Relaxed structures: Co3Be on amorphous ZrO2

The learned potential PET-MAD made the oxide and the electrode by melting and quenching. DFT then relaxed the atoms toward forces of 0.1 eV/Å.

A periodic stack of oxide and electrode (Be29Co88O84Zr42), relaxed in r2SCAN:
243
Lattice="10.5 0 0 0 10.5 0 0 0 25.0628" pbc="T T T"
Zr 3.289 2.381 0.065
Zr 0.946 5.906 0.245
O 7.926 7.51 0.749
Zr 9.269 9.239 0.665
Zr 9.911 2.243 0.795
Zr 6.635 0.959 0.945
O 0.377 4.135 0.998
O 0.113 7.645 1.136
O 3.451 0.341 1.171
O 5.088 2.624 1.18
O 4.903 7.945 1.157
O 0.126 0.29 1.274
O 7.83 2.697 1.358
O 7.536 9.761 1.746
Zr 6.6 4.332 1.82
O 4.72 5.462 1.827
O 2.405 2.471 1.992
O 1.967 5.942 2.112
O 2.503 8.653 2.087
Zr 1.847 0.097 2.439
Zr 7.01 7.836 2.447
Zr 3.752 7.086 2.731
O 10.187 2.543 2.838
O 5.766 0.832 2.918
O 7.495 5.798 2.881
Zr 1.218 4.044 2.965
Zr 0.7 7.474 3.127
Zr 4.221 2.316 3.206
O 10.367 5.593 3.536
O 8.827 7.981 3.459
O 5.918 3.606 3.629
O 0.557 9.492 3.62
O 5.402 7.668 3.775
O 3.115 3.984 3.913
O 8.496 0.611 3.98
O 2.818 0.868 4.058
O 2.412 7.225 4.328
Zr 9.454 2.348 4.737
Zr 8.796 6.135 4.718
Zr 6.505 0.555 4.756
O 0.813 3.402 4.918
Zr 9.514 9.592 4.976
O 4.763 2.005 5.266
O 8.561 4.197 5.281
O 10.45 7.54 5.327
O 7.436 9.216 5.302
O 4.94 9.814 5.452
O 7.407 2.127 5.636
Zr 6.309 3.944 5.625
O 6.779 6.075 5.583
O 10.336 0.849 5.743
Zr 2.615 3.739 5.864
Zr 5.838 7.927 5.862
Zr 3.361 0.399 6.085
O 4.476 4.629 6.205
Zr 1.882 7.465 6.33
O 1.971 9.48 6.367
O 3.984 7.124 6.463
O 1.705 5.337 6.689
O 2.367 2.069 6.954
Co 9.595 7.267 7.117
Be 4.362 5.761 7.243
Co 7.984 9.066 7.251
Co 8.858 4.283 7.419
Co 9.765 1.005 7.525
Co 7.373 6.466 7.536
Co 7.453 2.017 7.566
Be 0.399 5.325 7.561
Be 5.936 10.177 7.88
Co 4.315 8.341 7.975
Co 10.231 9.384 8.227
Co 5.389 1.843 8.333
Be 3.069 2.135 8.351
Co 2.004 9.251 8.508
Co 6.758 4.27 8.583
Co 0.804 2.5 8.67
Co 2.369 5.081 8.705
Be 9.159 5.92 8.818
Co 3.968 0.027 8.869
Co 8.049 0.14 8.952
Co 0.557 7.119 9.007
Co 6.552 8.368 8.999
Co 9.033 2.563 9.131
Co 4.509 3.877 9.255
Co 5.032 6.24 9.297
Co 2.861 7.188 9.468
Co 8.83 8.158 9.468
Co 0.146 4.507 9.699
Co 1.982 0.73 9.921
Co 7.293 6.322 9.88
Co 6.034 0.192 10.071
Co 10.136 0.631 10.064
Be 4.125 1.84 10.144
Co 6.544 2.542 10.238
Co 4.631 8.663 10.17
Co 2.392 3.35 10.264
Co 8.279 4.277 10.416
Co 0.375 8.974 10.606
Be 2.546 9.002 10.774
Be 5.972 4.711 10.915
Co 3.43 5.289 10.977
Co 9.635 6.355 10.997
Co 1.391 6.826 11.188
Co 8.122 10.137 11.25
Co 8.516 1.995 11.398
Co 0.442 2.496 11.383
Be 5.799 6.94 11.354
Co 4.016 0.105 11.47
Co 7.836 7.885 11.609
Be 1.081 4.687 11.729
Be 2.664 1.84 11.78
Co 4.729 3.047 11.829
Co 3.762 7.487 11.936
Co 5.878 9.222 12.006
Co 6.092 1.136 12.202
Be 9.457 4.363 12.219
Co 7.57 5.732 12.231
Co 1.74 10.445 12.17
Co 9.982 0.377 12.607
Co 9.892 8.53 12.672
Co 7.103 3.416 12.822
Co 2.741 3.675 12.841
Co 4.813 5.439 12.827
Be 2.349 5.861 12.973
Co 1.681 8.029 13.115
Co 10.454 6.195 13.232
Be 7.681 9.24 13.3
Co 7.962 0.937 13.537
Co 3.6 9.363 13.509
Co 3.848 1.291 13.626
Co 9.625 2.661 13.55
Co 6.003 7.509 13.638
Co 1.308 1.752 13.7
Be 6.652 5.364 14.029
Co 0.814 4.205 14.143
Co 8.481 7.204 14.086
Co 4.835 3.59 14.207
Co 0.956 9.9 14.249
Co 8.671 4.777 14.32
Co 3.669 7.146 14.252
Co 5.718 10.17 14.252
Be 6.15 1.904 14.352
Be 3.213 4.97 14.73
Be 9.234 9.522 14.727
Be 0.147 7.913 14.915
Co 2.79 2.903 15.107
Co 1.625 6.372 15.099
Co 9.964 1.011 15.188
Co 8.066 2.648 15.312
Be 5.121 5.857 15.251
Co 7.251 8.784 15.389
Be 4.009 10.091 15.561
Co 7.409 0.549 15.741
Co 6.46 4.123 15.708
Co 2.402 8.572 15.699
Co 2.183 0.603 15.769
Co 10.008 5.906 15.814
Co 4.695 1.71 15.917
Co 7.128 6.486 15.918
Co 5.029 8.095 15.88
Be 0.93 2.349 16.048
Co 9.839 3.674 16.118
Be 9.079 7.776 16.404
Co 0.307 9.563 16.544
Co 4.234 4.158 16.594
Co 1.604 4.537 16.649
Co 3.419 6.442 16.578
Be 8.743 9.778 16.893
Co 5.711 10.195 16.931
Be 6.6 2.221 16.97
Be 8.28 5.002 17
Be 0.827 7.395 17.046
Co 9.154 1.405 17.313
Co 2.686 2.353 17.314
Co 7.137 8.312 17.531
Be 1.002 0.845 17.75
Be 0.246 2.942 17.892
O 6.522 2.815 18.348
O 4.47 5.213 18.362
O 8.226 5.048 18.58
O 5.336 0.064 18.732
O 0.882 7.166 18.676
Zr 6.344 6.199 18.816
Zr 10.327 5.437 18.949
O 3.419 1.892 19.01
O 1.775 4.777 19.058
Zr 0.498 9.174 19.114
O 8.331 1.203 19.155
O 1.277 0.573 19.331
Zr 4.835 3.327 19.307
O 10.272 3.258 19.351
Zr 2.97 6.515 19.354
O 6.849 8.1 19.375
O 2.705 8.688 19.509
Zr 8.116 3.141 19.604
Zr 7.079 10.165 19.719
Zr 3.589 10.427 19.763
O 9.129 9.246 19.863
Zr 1.75 2.67 20.083
O 4.843 6.873 20.19
O 6.38 4.533 20.302
O 3.426 3.81 20.728
O 9.853 5.603 20.856
O 5.692 2.189 20.998
O 5.23 9.874 21.143
O 2.577 6.354 21.336
O 2.812 0.97 21.397
O 0.626 8.604 21.478
O 8.487 3.025 21.568
O 7.629 0.047 21.771
Zr 5.432 7.858 21.848
Zr 9.156 9.081 21.893
O 1.12 3.337 21.953
O 7.501 7.779 22.029
Zr 6.118 3.938 22.322
O 10.114 0.407 22.468
Zr 2.813 4.531 22.54
Zr 5.103 0.982 22.65
Zr 9.788 4.6 22.617
O 7.702 5.116 22.701
O 4.751 5.446 22.734
Zr 1.92 7.713 22.729
O 3.721 8.621 22.728
Zr 1.542 0.642 23.045
Zr 8.479 1.544 22.982
O 4.205 2.91 23.163
O 1.172 5.725 23.223
O 6.596 2.193 23.508
O 3.484 0.663 23.845
Zr 7.756 6.784 23.938
O 5.741 7.473 23.857
O 9.189 8.527 23.868
O 9.502 3.001 23.957
O 1.645 9.416 24.044
O 9.554 5.809 24.292
O 1.346 1.935 24.549
O 5.668 10.409 24.527
O 2.993 4.506 24.722
O 2.794 7.169 24.686
O 8.534 0.678 24.912
Zr 4.627 6.04 24.901
O 6.507 5.191 25.013
Zr 3.731 9.252 24.971

A periodic stack of oxide and electrode (Be29Co88O84Zr42), relaxed in r2SCAN:
243
Lattice="10.5 0 0 0 10.5 0 0 0 25.4621" pbc="T T T"
O 5.789 9.985 0.013
Zr 7.129 1.155 0.225
Zr 2.142 3.502 0.166
O 3.101 1.559 0.443
Zr 9.532 3.458 0.591
O 0.688 4.873 0.941
O 3.242 6.839 1.177
Zr 9.213 8.943 1.224
O 0.348 7.43 1.254
O 0.518 2.422 1.438
O 8.696 5.269 1.467
Zr 2.178 8.714 1.602
O 0.554 9.936 1.591
O 7.911 2.831 1.669
O 3.584 3.764 1.745
O 6.022 5.312 1.83
O 5.861 1.359 1.857
O 8.597 0.268 2.136
O 3.583 10.101 2.264
Zr 3.943 1.746 2.367
Zr 4.079 5.619 2.583
O 8.211 7.956 2.583
Zr 0.136 5.885 2.723
Zr 0.143 1.022 2.827
Zr 7.471 4.529 3
O 2.128 1.819 3.343
Zr 7.3 1.085 3.538
O 1.935 5.328 3.482
O 2.467 8.174 3.505
O 6.163 9.788 3.485
O 4.936 7.207 3.676
O 6.306 3.062 3.757
O 9.167 2.014 3.867
O 9.396 4.787 3.884
Zr 4.297 9.203 4.057
O 10.356 7.316 4.165
Zr 7.333 8.32 4.303
O 4.367 1.156 4.434
O 0.728 0.02 4.473
O 4.296 4.671 4.544
O 7.147 6.046 4.611
O 8.229 10.065 4.907
Zr 2.21 1.113 5.237
Zr 1.495 7.916 5.312
O 0.889 2.985 5.375
Zr 2.221 4.576 5.397
Zr 5.322 2.804 5.528
Zr 9.168 6.026 5.644
O 2.986 9.641 5.635
O 7.219 1.89 5.691
Zr 5.206 6.31 5.713
O 3.142 6.661 5.745
O 5.624 8.395 5.709
Zr 9.446 2.5 5.794
O 0.698 5.849 5.981
O 3.28 2.875 6.116
O 8.358 7.804 6.163
O 8.627 4.224 6.406
O 0.35 8.842 6.61
O 5.685 4.495 6.728
O 10.09 0.958 6.848
Zr 9.053 9.702 6.775
Co 5.865 9.559 7.245
Co 3.624 10.279 7.413
Co 7.061 1.897 7.614
Be 3.18 2.381 7.576
Co 2.973 6.688 7.645
Co 7.37 4.956 7.787
Co 0.495 5.771 7.947
Be 5.357 3.9 8.21
Co 9.458 3.913 8.241
Co 8.661 6.98 8.256
Co 0.635 8.175 8.343
Co 5.038 1.569 8.565
Be 2.367 4.59 8.587
Co 9.413 1.583 8.678
Co 7.363 0.039 8.77
Co 1.124 2.717 8.764
Be 2.709 8.874 8.908
Co 4.543 7.562 9.029
Co 6.82 8.178 8.962
Co 2.768 0.831 9.219
Co 5.055 9.878 9.415
Co 0.645 10.452 9.438
Be 3.545 3.041 9.471
Co 7.309 3.244 9.479
Co 4.154 5.344 9.529
Co 6.361 5.843 9.567
Co 1.987 6.554 9.612
Co 9.118 9.123 9.553
Be 8.659 5.263 9.737
Co 0.49 4.623 10
Co 10.18 6.928 10.097
Co 6.335 1.221 10.52
Co 1.27 8.56 10.643
Co 8.831 0.75 10.729
Co 9.226 3.227 10.716
Co 5.373 3.438 10.747
Be 7.109 9.499 10.746
Co 7.923 7.184 10.844
Co 0.692 1.849 10.873
Co 3.529 9.253 10.926
Be 5.649 7.789 11.034
Co 3.913 1.546 11.142
Co 2.736 4.317 11.059
Co 3.417 6.93 11.331
Be 2.071 0.213 11.371
Co 7.357 4.924 11.541
Be 5.075 5.398 11.576
Be 9.527 5.552 11.729
Be 8.846 8.905 11.722
Co 7.374 2.563 11.942
Co 1.337 6.059 11.866
Co 5.358 10.18 11.876
Co 0.04 10.135 12.004
Co 0.485 3.756 12.226
Be 2.369 2.578 12.351
Co 0.064 7.771 12.561
Co 7.638 0.288 12.696
Be 2.152 8.71 12.654
Co 9.534 1.831 12.827
Be 4.153 3.665 12.761
Co 4.418 8.254 12.88
Co 6.925 8.644 12.892
Co 6.368 6.496 13.034
Be 8.566 7.106 13.026
Co 5.305 1.676 13.135
Be 8.795 3.864 13.062
Co 3.355 0.054 13.275
Co 1.218 1.088 13.306
Co 6.221 4.061 13.362
Co 4.087 6.023 13.461
Co 2.234 4.643 13.648
Co 10.364 5.454 13.775
Co 9.109 9.218 13.86
Be 1.73 6.955 13.981
Co 5.484 9.928 14.201
Co 7.39 1.946 14.261
Co 3.262 2.273 14.33
Co 0.715 3.085 14.417
Co 8.106 5.507 14.367
Co 0.961 9.348 14.427
Be 10.023 7.391 14.706
Be 5.279 7.659 14.809
Co 3.144 8.566 14.797
Co 9.807 0.706 14.873
Be 3.923 4.355 14.938
Be 9.171 2.833 15.02
Be 5.429 2.985 15.101
Co 5.826 5.524 15.21
Co 7.554 7.758 15.153
Be 7.613 10.089 15.189
Co 1.594 1.06 15.567
Co 3.646 0.046 15.749
Co 1.133 5.667 15.735
Co 5.924 0.987 15.829
Co 7.371 3.806 15.78
Co 3.334 6.337 15.827
Co 9.588 4.705 16.014
Co 2.133 3.672 16.156
Be 1.379 7.732 16.22
Co 9.789 9.14 16.213
Co 8.228 1.35 16.523
Co 5.83 9.232 16.464
Co 3.883 2.295 16.574
Be 7.676 5.903 16.613
Co 0.151 2.494 16.688
Co 9.708 6.915 16.736
Co 5.61 6.955 16.906
Co 4.663 4.497 16.999
Co 1.634 9.753 16.97
Co 3.688 8.426 17.091
Co 6.166 2.67 17.295
Be 7.727 8.088 17.363
Be 4.687 0.451 17.587
Be 0.651 4.584 17.611
Co 10.225 0.45 17.73
Co 8.807 3.257 17.672
Co 2.054 1.588 17.847
Zr 2.799 6.277 18.675
O 3.986 4.65 18.821
O 7.797 8.594 18.8
O 1.139 5.037 18.985
O 4.564 0.4 19.071
O 6.123 2.854 19.108
O 3.939 8.055 19.14
Zr 9.825 8.309 19.116
Zr 5.907 9.179 19.268
O 9.012 3.369 19.542
O 9.727 10.396 19.485
Zr 4.149 2.769 19.602
Zr 2.651 9.782 19.554
O 1.304 7.996 19.77
O 2.392 1.476 19.869
O 9.094 6.402 20.011
O 6.922 0.107 20.408
Zr 10.252 4.794 20.412
O 6.202 7.468 20.623
Zr 7.307 3.122 20.661
O 3.1 6.107 20.761
O 4.456 9.499 21.013
Zr 8.844 0.025 21.329
O 5.457 2.183 21.441
O 3.332 3.436 21.436
O 6.237 4.68 21.431
O 9.448 8.589 21.36
O 1.661 9.996 21.352
Zr 7.583 6.266 21.471
Zr 4.363 7.482 21.542
Zr 1.882 1.552 21.835
O 0.803 3.496 21.753
O 8.711 4.437 21.831
O 8.048 1.886 22.033
O 0.611 6.066 21.955
Zr 5.653 0.267 22.102
Zr 0.877 8.169 22.06
O 10.412 1.118 22.32
Zr 2.394 5.064 22.415
O 2.712 7.7 22.785
O 7.354 9.848 22.757
O 3.454 0.788 22.927
Zr 9.576 2.94 23.041
O 4.373 5.806 23.03
Zr 5.107 3.561 23.069
O 7.35 6.804 23.289
O 5.012 8.702 23.358
O 0.22 8.104 23.929
O 5.691 1.55 24.044
O 3.305 3.584 23.966
Zr 6.946 8.623 24.338
O 0.624 3.009 24.403
O 6.386 4.209 24.421
O 9.223 4.868 24.436
O 2.011 5.758 24.427
Zr 3.776 7.171 24.589
O 8.599 2.209 24.694
Zr 4.029 0.191 24.775
Zr 0.04 6.392 24.879
O 2.939 9.014 25.19
O 8.27 9.994 25.222
O 5.704 7.099 25.307
Zr 7.188 5.722 25.392
O 8.483 7.44 25.385

A periodic stack of oxide and electrode (Be29Co88O84Zr42), relaxed in r2SCAN:
243
Lattice="10.5 0 0 0 10.5 0 0 0 25.2431" pbc="T T T"
O 5.329 3.054 0.01
Zr 7.349 9.914 0.005
O 2.758 2.699 0.05
Zr 7.436 2.64 0.229
O 9.354 3.717 0.211
Zr 3.609 4.723 0.218
O 5.358 5.911 0.168
O 1.336 8.782 0.47
O 0.681 1.263 0.649
O 8.568 1.038 0.738
O 9.299 9.225 0.809
O 6.117 0.805 1.038
O 3.116 0.18 1.118
O 2.595 6.33 1.069
O 7.624 6.521 1.181
O 10.427 6.331 1.594
O 1.169 3.86 1.659
Zr 5.652 7.178 1.736
O 4.279 8.595 1.889
O 6.877 8.914 1.883
O 7.33 3.597 2.015
Zr 2.195 2.025 2.08
Zr 9.831 0.382 2.23
Zr 9.56 4.321 2.175
O 3.857 4.43 2.301
Zr 2.269 9.023 2.275
O 4.233 1.872 2.354
Zr 8.888 7.64 2.355
Zr 5.227 10.361 2.732
Zr 2.062 5.462 2.949
O 1.313 0.376 2.963
O 9.891 2.416 2.993
Zr 5.527 3.289 2.993
O 10.46 8.875 3.068
O 8.518 5.68 3.245
O 5.698 6.593 3.585
O 2.183 7.385 3.556
O 6.31 1.45 3.669
O 3.531 10.118 3.775
O 8.783 0.116 3.904
O 0.271 4.789 3.996
O 2.126 2.573 4.17
O 8.389 7.846 4.414
O 6.012 9.458 4.496
O 5.22 3.737 4.863
O 2.792 5.338 4.913
Zr 0.057 2.821 4.957
Zr 7.218 0.402 5.141
Zr 2.356 0.539 5.088
Zr 9.146 5.796 5.113
Zr 10.08 9.293 5.102
Zr 6.26 7.555 5.25
O 0.299 0.866 5.475
O 8.772 3.7 5.462
O 1.647 9.175 5.497
O 0.082 7.21 5.633
Zr 2.353 7.209 5.749
O 7.147 5.767 5.775
Zr 3.296 3.576 5.983
O 4.318 7.688 5.968
O 3.507 1.582 6.247
O 8.479 9.776 6.323
Zr 6.799 3.785 6.389
O 6.829 1.768 6.481
O 1.212 3.625 6.479
Be 10.169 7.276 7.132
O 4.855 3.832 7.364
Co 7.923 6.302 7.526
Be 4.477 8.068 7.476
Be 8.366 9.53 7.808
Co 1.773 5.027 8.047
Co 0.519 2.819 8.07
Co 6.875 1.249 8.325
Be 8.948 4.454 8.319
Be 4.15 4.72 8.393
Co 1.512 7.292 8.401
Co 6.535 7.953 8.393
Co 4.892 10.257 8.361
Be 0.481 0.642 8.46
Co 0.029 8.919 8.721
Co 6.896 4.059 8.824
Co 2.792 9.128 8.808
Co 10.027 6.209 8.877
Co 8.935 2.379 9.045
Co 3.516 6.685 9.018
Co 4.744 2.585 9.072
Co 2.841 1.046 9.423
Co 8.656 8.007 9.407
Co 2.391 3.307 9.481
Co 5.693 6.114 9.506
Be 7.801 5.935 9.589
Co 9.161 0.163 9.738
Co 6.92 9.802 9.713
Co 10.469 4.077 9.922
Co 4.801 8.482 9.931
Co 1.238 10.052 10.241
Co 0.502 1.836 10.312
Co 5.073 0.72 10.45
Co 6.846 2.24 10.38
Co 1.328 5.866 10.399
Be 8.275 4.031 10.553
Co 3.564 5.001 10.604
Co 5.677 4.123 10.855
Co 2.544 7.777 10.935
Co 9.298 5.99 11.042
Co 6.975 7.664 11.046
Be 3.38 9.909 10.985
Co 0.135 8.038 11.144
Co 3.82 2.578 11.309
Be 8.668 9.133 11.333
Co 8.987 2.129 11.507
Co 7.437 0.473 11.707
Be 2.05 1.226 11.71
Co 1.723 3.741 11.682
Be 7.204 5.58 11.659
Co 4.969 6.586 11.736
Co 5.616 9.511 11.924
Co 10.198 0.116 11.987
Be 9.93 4.032 12.02
Be 5.607 1.792 12.42
Be 0.394 5.883 12.435
Co 7.228 3.46 12.537
Co 1.73 9.615 12.455
Be 0.399 2.211 12.685
Co 2.617 5.748 12.681
Co 8.731 7.373 12.732
Co 3.784 8.39 12.828
Co 3.761 0.519 12.859
Co 4.672 4.205 12.96
Be 1.544 7.626 13.164
Co 7.901 9.525 13.443
Be 2.742 2.552 13.463
Co 8.853 5.182 13.529
Co 6.248 7.916 13.514
Be 9.11 2.955 13.676
Co 0.874 4.16 13.842
Co 6.643 5.654 13.751
Co 10.274 8.992 13.84
Co 7.33 1.345 13.859
Be 9.54 0.728 13.952
Co 4.396 6.347 14.018
Co 1.367 0.764 14.079
Co 5.514 10.355 14.142
Co 4.91 2.433 14.519
Co 0.015 6.457 14.527
Co 2.401 9.283 14.687
Co 3.123 4.478 14.763
Co 7.191 3.523 14.855
Be 3.401 0.859 14.988
Be 0.215 2.396 14.961
Co 8.283 7.533 14.977
Co 4.451 8.294 15.103
Co 2.22 6.709 15.151
Be 5.296 4.777 15.279
Co 8.718 1.943 15.632
Be 6.061 6.844 15.61
Be 6.497 8.963 15.628
Co 9.498 4.238 15.671
Co 8.456 9.913 15.666
Co 2.241 2.523 15.819
Co 0.525 8.474 16.009
Co 0.043 0.333 16.058
Co 6.504 1.079 16.071
Co 1.173 4.618 16.129
Co 7.63 5.401 16.22
Be 4.043 6.374 16.279
Co 4.6 10.154 16.368
Co 5.809 3.236 16.678
Co 9.677 6.676 16.66
Co 2.157 0.158 16.784
Co 2.816 8.352 16.82
Co 3.674 4.19 17.014
Co 4.128 1.773 17.106
Co 10.43 2.64 17.153
Be 1.355 6.61 17.212
Co 7.481 7.571 17.226
Co 5.146 7.978 17.444
Co 8.587 0.824 17.545
Co 7.887 3.202 17.483
Co 5.744 5.583 17.514
Be 9.452 8.855 17.594
Co 6.792 9.826 17.668
Be 9.47 4.932 17.918
O 1.595 6.005 18.631
O 4.485 4.694 18.84
O 2.046 10.385 18.76
O 0.402 2.659 18.939
O 4.237 1.603 19.005
Zr 3.499 6.452 19.026
Zr 4.117 10.054 19.011
O 9.952 8.977 19.083
Zr 0.216 0.523 19.191
O 7.318 3.7 19.302
O 9.601 5.085 19.466
O 6.217 10.146 19.504
O 4.623 8.065 19.623
Zr 5.406 3.058 19.741
Zr 0.186 7.044 19.703
O 6.902 6.801 19.875
Zr 7.89 9.059 19.883
Zr 7.839 5.168 20.639
O 1.7 8.097 20.583
O 8.915 0.241 20.68
Zr 0.244 3.549 20.693
O 0.83 1.436 20.975
O 9.143 7.387 21.011
O 0.951 5.416 21.139
O 3.776 6.109 21.103
O 3.743 3.156 21.211
O 3.635 10.424 21.174
O 6.01 4.507 21.329
O 6.285 1.787 21.397
Zr 5.532 7.098 21.405
O 8.963 3.359 21.564
O 6.936 8.965 21.777
Zr 2.622 1.61 21.863
Zr 8.512 1.429 22.243
Zr 2.376 8.702 22.319
Zr 5.431 10.334 22.327
Zr 2.508 5.147 22.418
O 4.44 8.447 22.442
O 7.24 6.371 22.485
O 1.468 3.267 22.605
Zr 5.572 3.213 22.9
Zr 8.752 8.013 22.909
O 4.279 1.541 23.186
O 1.912 0.04 23.266
O 0.322 8.452 23.33
O 2.376 6.979 23.388
O 4.16 4.584 23.478
O 8.788 10.026 23.505
O 10.086 1.674 23.568
O 7.039 1.396 23.727
O 7.229 4.019 23.875
O 9.411 6.461 24.158
O 5.366 10.004 24.294
O 1.568 4.939 24.432
O 7.25 8.053 24.367
Zr 0.191 10.256 24.419
Zr 7.372 5.943 24.543
Zr 0.679 3.057 24.686
Zr 0.866 6.903 24.955
Zr 4.374 1.169 25.218

A periodic stack of oxide and electrode (Be29Co88O84Zr42), relaxed in r2SCAN:
243
Lattice="10.5 0 0 0 10.5 0 0 0 25.0167" pbc="T T T"
O 5.682 3.828 0.076
Zr 7.354 5.209 0.079
Zr 6.79 8.645 0.137
O 8.202 3.025 0.283
Zr 6.423 1.809 0.358
Zr 3.846 5.827 0.444
O 7.588 10.464 0.467
O 9.964 1.27 1.064
O 8.086 7.211 1.09
O 2.198 0.076 1.159
O 0.144 3.784 1.281
O 3.383 7.723 1.254
O 10.176 9.023 1.291
O 4.857 1.379 1.585
O 3.009 4.231 1.674
O 0.163 6.549 1.813
O 5.714 8.878 1.922
O 7.828 4.688 2.035
O 5.189 6.042 2.064
Zr 8.965 2.88 2.344
Zr 0.669 0.149 2.414
O 7.23 1.819 2.39
Zr 1.239 4.993 2.566
Zr 3.681 2.444 2.734
Zr 9.236 7.726 2.828
Zr 6.454 10.483 3.039
Zr 4.387 7.768 3.15
O 8.234 9.485 3.238
O 1.977 1.51 3.422
Zr 6.439 5.174 3.387
O 9.943 1.382 3.624
O 5.083 3.648 3.61
O 10.185 4.026 3.681
O 2.635 6.459 3.651
O 0.202 9.222 3.931
O 7.794 6.675 4.014
O 4.766 1.088 4.167
O 3.081 9.008 4.248
O 2.247 3.923 4.291
O 10.413 6.639 4.404
O 5.682 9.024 4.425
O 7.636 3.834 4.576
O 5.203 6.4 4.695
O 7.348 0.767 4.813
Zr 0.777 2.513 4.909
Zr 1.517 7.868 4.988
Zr 9.092 10.324 5.062
Zr 6.124 2.429 5.202
Zr 9.149 5.217 5.226
Zr 3.569 5.152 5.303
Zr 4.202 10.156 5.715
Zr 6.697 7.656 5.867
O 8.389 8.689 6.002
O 9.637 1.573 6.051
O 4.816 3.729 6.053
O 10.435 4.054 6.185
O 2.725 6.739 6.297
O 7.679 5.921 6.484
O 5.52 0.99 6.628
O 5.03 8.532 6.733
Be 0.022 1.219 7.232
Co 1.264 9.851 7.248
Co 8.907 2.948 7.34
Co 2.228 1.455 7.399
Co 1.018 3.523 7.623
Co 4.04 3.837 7.738
Co 1.713 7.678 7.745
Co 9.58 8.218 7.837
Be 8.111 5.728 7.935
Co 6.818 1.551 7.958
Co 3.869 6.496 8.004
Co 4.451 1.354 8.221
Be 5.244 8.544 8.229
Be 2.322 4.983 8.318
Co 0.277 6.025 8.51
Co 3.204 9.939 8.503
Be 7.314 3.534 8.699
Be 5.595 5.237 8.678
Co 10.018 10.277 8.838
Co 7.258 7.844 9.073
Co 7.667 10.068 9.12
Co 0.341 2.124 9.23
Co 2.727 2.788 9.298
Co 9.389 4.142 9.282
Co 8.641 1.708 9.433
Be 1.728 0.575 9.5
Co 5.38 3.192 9.576
Co 2.26 6.494 9.844
Co 9.057 6.672 9.778
Co 1.106 8.798 9.778
Co 3.58 8.216 9.864
Co 3.77 4.839 10.032
Co 7.333 5.315 9.971
Co 5.44 6.98 9.98
Co 5.248 9.835 9.965
Co 1.093 4.248 10.181
Co 6.451 1.3 10.354
Co 3.967 1.282 10.463
Co 9.183 8.78 10.574
Co 0.431 6.867 10.956
Co 10.482 0.25 11.068
Be 9.8 2.653 11.214
Co 7.539 3.302 11.163
Be 7.049 9.441 11.183
Co 2.731 10.049 11.21
Co 1.525 1.843 11.411
Co 5.672 4.933 11.377
Co 9.527 4.959 11.487
Be 2.959 3.324 11.563
Be 4.008 6.447 11.614
Co 7.213 7.231 11.577
Co 8.345 0.871 11.678
Co 5.056 2.742 11.914
Co 2.421 7.935 11.944
Co 2.204 5.368 11.969
Co 4.931 8.398 11.995
Be 0.376 8.807 12.222
Be 9.242 7.045 12.338
Co 5.53 0.193 12.35
Be 3.512 1.203 12.622
Co 0.663 3.765 12.579
Be 7.665 5.246 12.571
Be 6.803 1.97 12.829
Co 8.744 9.19 12.816
Co 1.571 0.167 13.139
Co 3.994 4.519 13.154
Co 5.658 6.275 13.237
Co 0.844 6.697 13.209
Co 10.223 1.476 13.265
Co 8.678 3.26 13.317
Be 6.666 8.909 13.263
Be 6.131 3.894 13.534
Co 3.727 9.558 13.655
Co 3.301 6.842 13.803
Co 7.967 0.54 13.939
Co 2.288 2.524 13.862
Co 7.715 7.061 14.016
Co 9.688 5.288 14.062
Co 4.953 1.93 14.196
Co 1.59 8.739 14.26
Co 1.784 4.92 14.368
Co 9.843 7.833 14.408
Be 0.243 3.301 14.668
Be 5.858 10.341 14.711
Co 7.398 4.981 14.838
Co 5.285 8.111 14.828
Co 9.994 10.042 14.852
Co 7.296 2.493 15.063
Be 3.616 3.863 15.121
Co 1.336 0.939 15.423
Co 7.834 8.881 15.396
Co 4.979 5.745 15.477
Be 1.078 6.915 15.47
Co 9.567 1.747 15.694
Co 3.189 7.862 15.887
Co 3.784 10.17 15.913
Co 3.535 1.922 16.005
Co 5.637 3.607 16.051
Co 9.045 6.39 16.122
Co 9.132 3.902 16.198
Be 0.417 5.056 16.218
Co 7.838 0.412 16.29
Co 1.695 3.281 16.324
Co 2.75 5.581 16.348
Co 6.74 7.05 16.322
Co 5.694 1.206 16.434
Co 1.56 9.285 16.478
Co 10.055 8.297 16.818
Co 5.849 9.3 16.863
Be 10.093 0.074 17.012
Co 7.26 4.894 17.093
Be 4.56 7.138 17.314
Be 2.31 0.839 17.383
Be 7.603 2.446 17.392
Co 3.812 3.757 17.383
Be 10.341 2.523 17.548
Be 1.365 6.905 17.515
O 9.965 9.913 18.43
O 6.941 5.833 18.758
O 4.322 7.397 18.831
Zr 7.684 0.037 18.889
O 2.328 0.707 18.884
O 7.142 2.077 18.867
O 5.898 9.438 18.86
O 0.062 2.441 19.028
O 1.26 6.438 19
O 4.461 3.912 19.22
Zr 3.829 9.59 19.392
Zr 6.546 3.962 19.502
Zr 10.303 7.878 19.46
Zr 0.065 4.479 19.619
Zr 3.355 5.713 19.636
O 2.03 4.117 19.711
Zr 6.378 7.47 19.719
O 8.176 8.62 19.795
Zr 3.17 2.396 19.909
Zr 0.455 0.433 20.027
O 9.483 6.237 20.232
O 1.951 9.008 20.151
O 9.023 0.828 20.394
O 8.395 3.926 20.53
O 4.231 0.708 20.624
O 5.219 5.855 20.792
O 6.827 0.052 21.205
O 1.566 1.623 21.152
O 6.072 2.906 21.223
O 4.751 8.599 21.17
O 10.349 9.139 21.275
O 2.671 6.52 21.367
O 0.317 4.564 21.61
O 7.346 7.081 21.643
Zr 7.927 1.956 21.733
O 3.345 3.367 21.833
Zr 8.232 9.142 21.919
Zr 8.79 5.299 22.064
Zr 1.879 8.368 22.178
Zr 5.156 10.475 22.522
Zr 5.224 6.974 22.567
O 9.089 3.172 22.836
Zr 1.891 5.223 22.842
O 0.548 6.843 22.795
Zr 5.179 3.503 22.942
O 2.918 10.18 22.867
O 8.762 0.35 22.957
Zr 2.325 1.777 22.995
O 6.906 4.865 23.006
O 6.418 8.853 23.095
O 6.549 1.667 23.32
O 4.04 5.234 23.447
O 3.486 7.748 23.505
O 4.209 1.81 23.683
O 0.577 1.14 23.832
O 1.543 3.48 23.857
O 8.876 8.427 23.904
O 1.047 8.899 24.148
O 9.229 5.504 24.188
Zr 10.187 2.88 24.515
O 5.851 6.726 24.621
O 4.972 9.965 24.619
Zr 9.767 10.225 24.593
O 1.817 5.96 24.847
Zr 10.441 7.166 24.84
Zr 3.123 9.305 24.958
